Relaxed surfaces of GeZrO4 (I41/a)

Miller indices refer to the conventional cell with roughly a = 4.9 Å, c = 10.6 Å. A slab's termination, or an adsorbate's site, needn't be the most stable one. Unless it was free, the lattice is the bulk crystal's, which may come from another functional.

A (114) slab (10 Ge, 40 O and 10 Zr atoms), relaxed in r2SCAN:
60
Lattice="6.8907 0 0 3.4454 8.6914 0 0 0 25.5757" pbc="T T F"
O 9.208 7.522 7.241
O 5.481 7.406 7.348
O 3.549 1.13 7.656
Ge 3.894 7.871 7.936
O 0.489 1.042 8.02
Zr 7.363 7.932 8.086
Ge 6.159 1.798 9.19
Zr 2.668 2.003 9.184
O 6.292 4.815 9.234
O 4.699 2.835 9.342
O 2.464 4.222 9.431
O 5.412 0.258 9.539
O 3.87 6.964 9.528
O 6.163 8.659 9.707
O 7.996 6.703 9.914
O 7.569 2.397 10.071
Zr 4.461 4.991 10.107
Ge 7.825 4.955 10.09
Zr 9.425 7.863 11.197
Ge 6.002 7.95 11.303
O 2.875 2.042 11.375
O 5.628 6.239 11.475
O 1.037 0.053 11.726
O 2.888 5.82 11.657
O 5.844 1.465 11.787
O 7.507 4.334 11.757
O 4.688 3.973 11.966
O 7.536 8.242 12.12
Ge 4.368 2.262 12.317
Zr 7.754 2.26 12.276
Ge 2.523 5.188 13.259
Zr 6.028 5.19 13.3
O 9.691 7.9 13.456
O 2.203 3.477 13.61
O 6.275 3.117 13.819
O 7.937 5.985 13.788
O 5.853 7.397 13.85
O 4.003 1.63 13.919
O 1.262 1.212 14.101
O 4.015 5.408 14.201
Ge 4.334 8.192 14.273
Zr 7.802 8.278 14.379
Zr 2.43 2.459 15.468
Ge 5.957 2.496 15.486
O 6.212 5.054 15.504
O 5.786 0.747 15.662
O 4.173 7.483 15.869
O 3.021 0.486 16.048
O 8.369 7.192 16.037
O 4.427 3.228 16.144
O 2.192 4.615 16.234
O 7.489 2.635 16.342
Zr 4.223 5.447 16.391
Ge 7.622 5.652 16.386
Zr 9.864 8.21 17.49
O 6.402 6.409 17.556
Ge 6.442 8.271 17.64
O 3.341 6.32 17.92
O 1.409 0.044 18.228
O 8.019 8.62 18.335

A (323) slab (18 Ge, 72 O and 18 Zr atoms), relaxed in r2SCAN:
108
Lattice="9.3494 0 0 4.6168 10.6573 0 0 0 26.3255" pbc="T T F"
O 2.449 2.237 7.516
O 5.946 0.537 7.613
O 8.747 1.913 7.621
O 9.778 7.104 7.783
O 8.125 10.324 7.944
Zr 9.918 9.047 7.976
O 5.931 8.333 8.23
Ge 7.364 1.255 8.386
Zr 4.138 1.944 8.442
O 4.321 3.98 8.484
O 7.184 6.054 8.647
Ge 6.586 9.841 8.607
O 6.335 2.707 8.817
Zr 10.301 2.668 8.788
O 11.661 9.004 8.832
O 11.012 4.753 9.028
Ge 6.913 4.367 9.142
O 0.962 0.489 9.17
O 8.655 4.127 9.29
O 4.072 6.623 9.298
Ge 3.358 5.05 9.472
Zr 9.389 6.188 9.544
O 9.204 8.46 9.755
O 7.733 0.687 10.03
O 2.815 2.366 9.982
Zr 5.868 7.177 10.008
O 4.733 0.48 10.298
O 6.868 9.384 10.422
O 5.942 4.975 10.471
Ge 11.96 8.421 10.453
O 11.116 6.875 10.72
O 4.316 8.809 10.699
O 9.789 2.252 10.923
Ge 8.587 9.64 10.882
Zr 0.412 0.061 11.198
O 7.854 6.872 11.153
O 3.458 4.792 11.251
Zr 6.391 1.094 11.554
O 9.655 4.932 11.642
O 11.118 9.502 11.642
Ge 2.975 2.275 11.719
O 7.194 3.045 11.694
O 4.715 2.487 11.967
Ge 8.919 3.374 11.968
O 2.279 0.682 12.094
O 5.429 6.746 12.215
Zr 5.491 4.489 12.377
O 8.346 0.74 12.591
Zr 11.404 5.632 12.619
O 8.693 9.394 12.587
O 2.156 3.352 12.841
Ge 8.009 6.725 12.908
O 5.41 9.417 12.994
O 12.299 7.543 13.053
O 7.286 5.132 13.331
O 9.747 7.006 13.273
Ge 4.687 7.824 13.417
O 5.924 0.54 13.485
O 9.083 3.151 13.735
O 4.003 5.155 13.738
Zr 10.642 8.916 13.706
Zr 7.205 10.059 13.948
O 7.268 7.803 14.111
O 5.801 3.21 14.232
Ge 8.51 0.518 14.357
O 3.364 1.404 14.358
O 0.886 0.847 14.631
Ge 5.105 1.617 14.607
O 10.928 5.047 14.683
O 12.391 9.617 14.683
Zr 1.689 2.798 14.772
Zr 7.668 3.83 15.128
O 9.238 9.757 15.075
O 4.843 7.677 15.172
O 7.64 1.64 15.402
Ge 4.109 4.909 15.443
O 8.381 5.739 15.627
O 10.93 7.674 15.606
O 5.828 5.165 15.903
Ge 10.086 6.128 15.872
O 6.754 9.574 15.854
O 3.347 3.412 16.028
O 5.264 1.525 16.343
O 9.696 3.205 16.296
Zr 6.828 7.371 16.317
O 3.492 6.089 16.57
Zr 12.657 8.361 16.781
Ge 9.339 9.499 16.853
O 8.624 7.926 17.027
O 13.391 10.421 17.035
O 7.118 3.402 17.155
Ge 5.783 10.182 17.184
O 11.034 9.796 17.297
O 1.745 1.184 17.509
Zr 7.128 1.223 17.537
O 10.385 5.545 17.493
Ge 6.11 4.708 17.718
O 5.512 8.495 17.679
O 8.376 10.568 17.841
Zr 3.942 1.947 17.884
Ge 10.065 2.636 17.94
O 6.766 6.216 18.095
Zr 2.779 5.502 18.35
O 4.572 4.225 18.381
O 12.268 7.445 18.542
O 8.682 1.979 18.705
O 2.134 3.354 18.712
O 5.631 1.654 18.809

A (001) slab (4 Ge, 16 O and 4 Zr atoms), relaxed in r2SCAN:
24
Lattice="4.8725 0 0 0 4.8725 0 0 0 24.6737" pbc="T T F"
O 3.636 2.61 7.477
O 1.236 4.699 7.477
Ge 0 3.654 8.206
Zr 2.436 1.218 8.429
O 3.983 0.024 9.146
O 0.889 2.412 9.146
O 1.591 0.108 10.189
O 3.281 2.328 10.189
Zr 0 1.218 11.008
Ge 2.436 3.654 11.001
O 1.128 2.813 11.852
O 3.745 4.496 11.852
O 1.128 0.377 12.822
O 3.745 2.06 12.822
Ge 2.436 1.218 13.672
Zr 0 3.654 13.666
O 1.591 2.544 14.485
O 3.281 4.764 14.485
O 3.983 2.46 15.528
O 0.889 4.849 15.528
Zr 2.436 3.654 16.245
Ge 0 1.218 16.467
O 3.636 0.174 17.197
O 1.236 2.262 17.197

A (132) slab (14 Ge, 56 O and 14 Zr atoms), relaxed in r2SCAN:
84
Lattice="6.319 0 0 1.1952 13.4517 0 0 0 25.3565" pbc="T T F"
O 3.684 5.848 7.534
O 0.887 8.142 7.464
O 1.167 12.901 7.691
O 3.13 0.791 7.823
Zr 5.339 7.195 7.754
Ge 1.536 0.213 8.147
O 3.742 8.45 8.127
O 4.487 3.202 8.224
O 6.282 5.562 8.311
Ge 3.576 4.632 8.745
Ge 2.128 8.154 8.697
O 0.704 1.617 8.843
Zr 4.827 1.434 8.919
Zr 7.139 11.473 9.226
O 3.045 12.233 9.194
O 5.466 10.382 9.289
O 2.017 4.106 9.487
O 5.849 7.649 9.66
O 1.793 9.668 9.736
O 5.651 12.915 9.847
O 2.071 6.855 9.951
O 4.378 5.341 10.195
Zr 6.669 5.626 10.213
Ge 5.24 9.091 10.447
O 3.759 2.371 10.532
Ge 4.128 12.423 10.61
Zr 1.611 2.421 10.665
O 5.956 1.261 11.073
O 6.281 3.655 11.092
O 1.413 11.862 11.143
O 3.766 8.479 11.19
O 2.284 0.393 11.419
O 3.955 10.983 11.592
Zr 3.523 6.397 11.736
O 6.262 9.594 11.818
Ge 4.836 2.874 11.866
O 5.704 6.679 11.92
Zr 2.156 9.799 11.883
O 1.785 5.277 12.102
Ge 7.184 13.266 12.099
O 2.035 2.675 12.67
O 4.284 4.384 12.686
O 1.89 7.843 12.684
O 5.624 12.669 12.672
O 4.534 1.783 13.254
Ge 6.649 7.246 13.258
O 0.615 0.381 13.437
Ge 1.483 4.186 13.49
Zr 5.358 10.712 13.473
O 1.252 10.918 13.539
Zr 2.796 0.663 13.621
O 3.56 9.529 13.765
O 4.035 6.667 13.937
O 6.101 8.649 14.213
O 3.748 12.032 14.166
O 6.357 3.405 14.264
O 6.682 5.798 14.284
Zr 4.708 4.639 14.691
Ge 3.386 8.088 14.747
O 2.56 4.688 14.825
Ge 2.274 11.42 14.91
Zr 5.969 1.434 15.144
O 1.941 1.719 15.162
O 4.248 0.205 15.406
O 1.863 7.597 15.509
O 5.722 10.844 15.62
O 1.665 12.862 15.696
O 4.302 2.953 15.869
Zr 6.695 9.039 16.131
O 2.049 10.13 16.067
O 4.469 8.279 16.163
Zr 1.492 5.625 16.437
O 5.615 5.443 16.513
Ge 2.743 2.428 16.612
Ge 5.386 12.358 16.659
O 6.356 1.498 17.045
O 1.832 3.857 17.133
Ge 4.783 6.846 17.209
O 3.772 12.062 17.229
O 3.189 6.268 17.534
Zr 2.175 13.317 17.602
O 6.348 7.61 17.665
O 2.635 1.212 17.822
O 6.627 12.369 17.893

A (111) slab (14 Ge, 56 O and 14 Zr atoms), relaxed in r2SCAN:
84
Lattice="6.8907 0 0 -3.4454 11.1403 0 0 0 27.1548" pbc="T T F"
O 0.305 10.842 7.59
O 4.471 2.281 7.851
O -2.326 11.035 7.999
Zr 2.626 1.22 8.327
O 2.776 8.952 8.493
O 0.668 2.395 8.615
Ge 5.889 1.882 8.699
O -1.083 8.588 8.933
Ge -2.575 9.613 8.957
Zr 0.918 9.688 8.997
O 0.28 5.043 9.181
O 5.671 0.328 9.514
O 4.452 5.152 9.522
O 1.067 7.48 9.671
Zr -0.893 6.524 9.889
O 2.946 0.09 9.964
O 2.779 2.882 9.97
O 5.691 2.747 10.401
Ge 2.467 6.875 10.444
Zr 0.838 3.724 10.472
Ge 4.18 3.786 10.537
O 4.098 7.42 10.517
O -2.86 9.979 10.756
O 2.236 5.292 11.126
O 1.24 9.862 11.178
O 1.051 1.423 11.435
Zr 6.072 0.423 11.536
O -0.58 5.178 11.527
Ge 2.569 0.548 11.617
O -0.635 7.853 11.744
O 4.144 1.186 12.141
O 2.279 7.613 12.215
O 3.986 3.887 12.332
Zr -2.524 8.618 12.297
Ge 0.805 8.656 12.34
O -1.163 10.313 12.711
O 1.209 3.767 12.803
O 2.894 10.135 13.107
Ge -0.888 5.483 13.231
O 4.496 6.443 13.189
O 6.256 1.733 13.343
Zr 2.544 5.419 13.296
O 0.635 6.211 13.811
Ge 0.888 2.46 13.924
Zr 4.347 2.525 13.858
O 2.395 1.501 13.966
O 0.551 8.949 14.048
O -1.209 4.176 14.352
O -2.282 8.771 14.444
O 2.905 4.057 14.822
Ge 2.641 10.428 14.815
O 4.612 0.33 14.939
Zr -0.921 10.466 14.858
O 2.747 6.758 15.014
O 0.635 0.091 15.41
Ge 4.321 7.396 15.538
O 0.58 2.766 15.628
Zr 0.819 7.521 15.619
O -1.051 6.52 15.72
O 4.654 2.651 16.029
O 2.205 9.222 15.977
O -0.585 9.105 16.399
O 2.792 0.524 16.638
Ge 2.71 4.157 16.618
Ge 4.424 1.068 16.711
Zr -0.838 4.22 16.683
O 1.199 5.196 16.753
O 4.111 5.061 17.185
O 3.944 7.853 17.191
Zr 0.893 1.42 17.266
O 5.823 0.463 17.484
O 2.439 2.791 17.632
O 1.22 7.616 17.641
O -0.28 2.9 17.974
Zr 2.527 9.396 18.157
Ge -0.87 9.471 18.197
O -2.362 10.496 18.222
O -0.668 5.549 18.54
Ge 1.002 6.061 18.456
O 0.669 10.132 18.662
Zr 4.265 6.723 18.828
O -1.119 8.049 19.156
O 2.42 5.663 19.304
O 3.14 8.242 19.565

A (110) slab (6 Ge, 24 O and 6 Zr atoms), relaxed in r2SCAN:
36
Lattice="6.319 0 0 -2.5619 5.7764 0 0 0 24.2645" pbc="T T F"
O 0.461 4.607 7.267
O 2.935 3.904 7.704
O 4.886 2.169 7.945
O 0.447 0.48 7.98
Zr 2.18 5.721 8.008
Ge -0.126 3.303 8.189
O 3.041 0.845 9.094
Zr 3.293 2.972 9.342
Ge 1.419 0.204 9.355
O 1.077 2.752 9.377
O -1.081 4.158 9.589
O 2.664 5.096 9.892
O 1.026 0.751 11.012
O 4.816 1.787 10.958
Ge 4.692 0.077 11.403
Zr 0.315 2.882 11.377
O 2.515 3.067 11.447
O 0.609 4.968 11.649
O -1.292 3.697 12.615
O 3.121 5.598 12.818
Zr 1.563 0.006 12.887
Ge 3.506 2.811 12.862
O 3.382 1.101 13.306
O 0.852 2.138 13.253
O 2.972 3.569 14.373
O 0.398 4.507 14.676
O 0.801 0.136 14.888
Ge 0.46 2.684 14.909
Zr 2.343 5.693 14.923
O 5.156 2.043 15.171
Ge -0.557 5.361 16.076
O 3.311 0.719 16.32
O 1.432 2.408 16.285
Zr 3.455 2.944 16.257
O 2.701 4.76 16.561
O -1.144 4.058 16.998

A (112) slab (8 Ge, 32 O and 8 Zr atoms), relaxed in r2SCAN:
48
Lattice="6.319 0 0 0 6.8907 0 0 0 25.9654" pbc="T T F"
O 4.56 6.612 7.528
O 2.427 4.182 7.915
O 4.58 2.397 7.962
O 1.98 1.121 8.204
Ge 2.931 2.623 8.507
Zr 5.832 0.904 8.563
O 0.622 5.867 8.606
Zr 2.991 6.071 8.556
Ge 6.191 4.455 9.22
O 0.352 2.804 9.395
O 4.509 4.728 9.554
O 4.244 0.554 9.873
O 2.79 2.884 10.354
O 2.575 5.712 10.736
O 0.456 0.643 10.754
O 0.163 4.603 11.142
Zr 1.062 2.523 11.468
Ge 1.091 6.105 11.543
Ge 4.165 0.874 11.586
Zr 4.081 4.302 11.555
O 5.075 2.389 11.753
O 2.584 1.177 12.344
O 4.68 6.231 12.332
O 2.315 4.006 12.687
O 0.93 6.33 13.278
O 0.661 2.268 13.621
O 4.884 4.105 13.634
O 4.489 1.056 14.212
Ge 5.399 2.572 14.379
Ge 2.154 4.231 14.422
Zr 5.483 6.034 14.41
Zr 2.184 0.923 14.498
O 3.082 5.734 14.824
O 2.789 2.802 15.212
O 0.67 4.624 15.229
O 0.455 0.561 15.611
O 5.321 2.891 16.093
O 5.055 5.608 16.412
O 2.893 0.641 16.57
Ge 3.374 5.881 16.745
Zr 3.732 2.542 17.402
Zr 0.254 4.265 17.409
O 2.623 4.469 17.36
Ge 0.314 0.823 17.458
O 1.265 2.325 17.761
O 4.985 1.048 18.004
O 0.818 6.154 18.05
O 5.004 3.724 18.437

A (100) slab (10 Ge, 40 O and 10 Zr atoms), relaxed in r2SCAN with the first 20 atoms held:
60
Lattice="4.8725 0 0 0 10.5941 0 0 0 27.0201" pbc="T T F"
O 2.356 2.188 11.912
O 4.792 8.406 11.912
O 2.816 4.837 12.211
O 0.38 5.757 12.211
O 4.493 0.46 12.372
O 2.056 10.134 12.372
O 0.081 3.109 12.672
O 2.517 7.485 12.672
Zr 1.218 1.324 13.51
Ge 3.654 3.973 13.51
Ge 1.218 6.621 13.51
Zr 3.654 9.27 13.51
O 2.356 3.109 14.348
O 4.792 7.485 14.348
O 2.816 0.46 14.648
O 0.38 10.134 14.648
O 4.493 4.837 14.809
O 2.056 5.757 14.809
O 0.081 2.188 15.108
O 2.517 8.406 15.108
O 2.464 0.564 7.536
O 0.028 10.03 7.536
O 4.589 2.771 7.642
O 2.153 7.823 7.642
Zr 0.774 1.098 8.327
Zr 3.21 9.496 8.327
Ge 3.778 3.394 9.027
Ge 1.342 7.2 9.027
O 2.074 3.18 9.31
O 4.51 7.414 9.31
O 2.013 0.348 10.01
O 4.476 4.725 9.963
O 2.04 5.869 9.963
O 4.449 10.246 10.01
O 4.522 2.138 10.149
O 2.086 8.457 10.149
Ge 3.41 0.996 11.034
Ge 0.974 9.598 11.034
Zr 1.235 3.976 11.094
Zr 3.671 6.618 11.094
Zr 1.202 3.976 15.926
Zr 3.638 6.618 15.926
Ge 3.898 0.996 15.986
Ge 1.462 9.598 15.986
O 2.787 2.138 16.871
O 0.351 8.457 16.871
O 0.423 0.348 17.01
O 2.859 10.246 17.01
O 2.833 4.725 17.057
O 0.396 5.869 17.057
O 0.362 3.18 17.71
O 2.799 7.414 17.71
Ge 3.531 3.394 17.993
Ge 1.094 7.2 17.993
Zr 1.662 1.098 18.693
Zr 4.099 9.496 18.693
O 2.719 2.771 19.378
O 0.283 7.823 19.378
O 4.845 0.564 19.484
O 2.408 10.03 19.484
